Relaxed structures: Fm-3m KBr(110) on Fd-3m Si(110)

2 cells of KBr(110) on 3 of Si(110), with [001] along [1-1-2]; the film is strained by +1.6% and +1.6% in the plane and −1.1% along its normal. The learned potential PET-MAD placed the film on the substrate, for up to three pairs of terminations. DFT then relaxed up to 6 Å on each side of the interface, with the rest of the substrate held and the rest of the film rigid, and the same atoms of each slab alone.

The interface (16 Br, 6 H, 16 K and 72 Si atoms), relaxed in r2SCAN+rVV10:
110
Lattice="3.8403 5.431 0 -7.6806 5.431 0 0 0 53.76" pbc="T T F"
H 0.008 2.223 6.565
H -5.749 4.58 6.565
H -1.909 4.58 6.565
H 1.932 4.58 6.565
H -3.832 7.654 6.565
H 0.008 7.654 6.565
Si 0.008 1.355 7.782
Si -5.753 5.451 7.781
Si -1.913 5.451 7.781
Si 1.927 5.451 7.781
Si -3.832 6.786 7.782
Si 0.008 6.786 7.782
Si -3.835 2.723 9.681
Si 0.006 2.723 9.681
Si -5.754 4.077 9.68
Si -1.914 4.077 9.68
Si 1.927 4.077 9.68
Si -3.835 8.154 9.681
Si 0.004 1.359 11.594
Si -5.758 5.435 11.595
Si -1.918 5.435 11.595
Si 1.922 5.435 11.595
Si -3.836 6.79 11.594
Si 0.004 6.79 11.594
Si -3.84 2.716 13.508
Si 0 2.716 13.508
Si -5.76 4.073 13.508
Si -1.92 4.073 13.508
Si 1.92 4.073 13.508
Si -3.84 8.146 13.508
Si 0 1.358 15.428
Si -5.76 5.431 15.428
Si -1.92 5.431 15.428
Si 1.92 5.431 15.428
Si -3.84 6.789 15.428
Si 0 6.789 15.428
Si -3.84 2.716 17.349
Si 0 2.716 17.349
Si -5.76 4.073 17.349
Si -1.92 4.073 17.349
Si 1.92 4.073 17.349
Si -3.84 8.146 17.349
Si 0 1.358 19.269
Si -5.76 5.431 19.269
Si -1.92 5.431 19.269
Si 1.92 5.431 19.269
Si -3.84 6.789 19.269
Si 0 6.789 19.269
Si -3.84 2.716 21.189
Si 0 2.716 21.189
Si -5.76 4.073 21.189
Si -1.92 4.073 21.189
Si 1.92 4.073 21.189
Si -3.84 8.146 21.189
Si 0 1.358 23.109
Si -5.76 5.431 23.109
Si -1.92 5.431 23.109
Si 1.92 5.431 23.109
Si -3.84 6.789 23.109
Si 0 6.789 23.109
Si -5.751 4.067 25.037
Si -1.912 4.073 25.026
Si 1.895 4.091 25.044
Si -3.857 8.184 25.002
Si -0.004 2.703 25.052
Si 0.015 8.133 25.05
Si -3.789 6.68 26.835
Si -0.046 1.357 27.022
Si -1.865 5.388 26.96
Si 1.885 5.443 26.967
Si -5.78 5.459 26.957
Si -0.016 6.85 27.023
Si -3.896 8.443 28.272
Si -0.153 2.971 28.743
Si -1.744 9.291 28.688
Si 1.921 4.121 28.929
Si -2.062 4.298 29.028
Si 0.12 7.968 29.112
Br -5.632 4.954 30.899
Br -0.489 2.005 31.003
K -3.225 7.272 31.209
K 0.561 5.284 31.409
K -3.191 3.494 33.034
Br -5.128 8.929 33.486
K -7.034 6.179 33.61
Br -1.382 6.256 33.614
Br -1.318 2.14 35.75
Br -5.159 4.855 35.75
K 0.602 4.855 35.75
K -3.238 7.571 35.75
K -3.238 3.497 38.039
K -7.079 6.213 38.039
Br -1.318 6.213 38.039
Br -5.159 8.928 38.039
Br -1.318 2.14 40.328
Br -5.159 4.855 40.328
K 0.602 4.855 40.328
K -3.238 7.571 40.328
K -3.238 3.497 42.616
K -7.079 6.213 42.616
Br -1.318 6.213 42.616
Br -5.159 8.928 42.616
Br -1.318 2.146 44.92
Br -5.158 4.861 44.92
K 0.608 4.86 44.956
K -3.232 7.575 44.956
K -3.244 3.5 47.089
K -7.084 6.215 47.089
Br -1.315 6.21 47.151
Br -5.156 8.925 47.151

The strained slab of Fm-3m KBr(110) alone (16 Br and 16 K atoms), relaxed in r2SCAN+rVV10:
32
Lattice="3.8403 5.431 0 -7.6806 5.431 0 0 0 30.24" pbc="T T F"
Br -1.331 2.15 7.153
Br -5.171 4.866 7.153
K 0.581 4.87 7.215
K -3.26 7.585 7.215
K -3.251 3.513 9.347
K -7.091 6.228 9.347
Br -1.335 6.23 9.383
Br -5.176 8.946 9.383
Br -1.333 2.154 11.686
Br -5.173 4.87 11.686
K 0.587 4.87 11.686
K -3.253 7.585 11.686
K -3.253 3.512 13.974
K -7.093 6.227 13.974
Br -1.333 6.227 13.974
Br -5.173 8.943 13.974
Br -1.333 2.154 16.263
Br -5.173 4.87 16.263
K 0.587 4.87 16.263
K -3.253 7.585 16.263
K -3.253 3.512 18.552
K -7.093 6.227 18.552
Br -1.333 6.227 18.552
Br -5.173 8.943 18.552
Br -1.333 2.16 20.856
Br -5.173 4.875 20.856
K 0.593 4.874 20.891
K -3.247 7.59 20.891
K -3.259 3.514 23.024
K -7.099 6.23 23.024
Br -1.33 6.224 23.087
Br -5.171 8.94 23.087
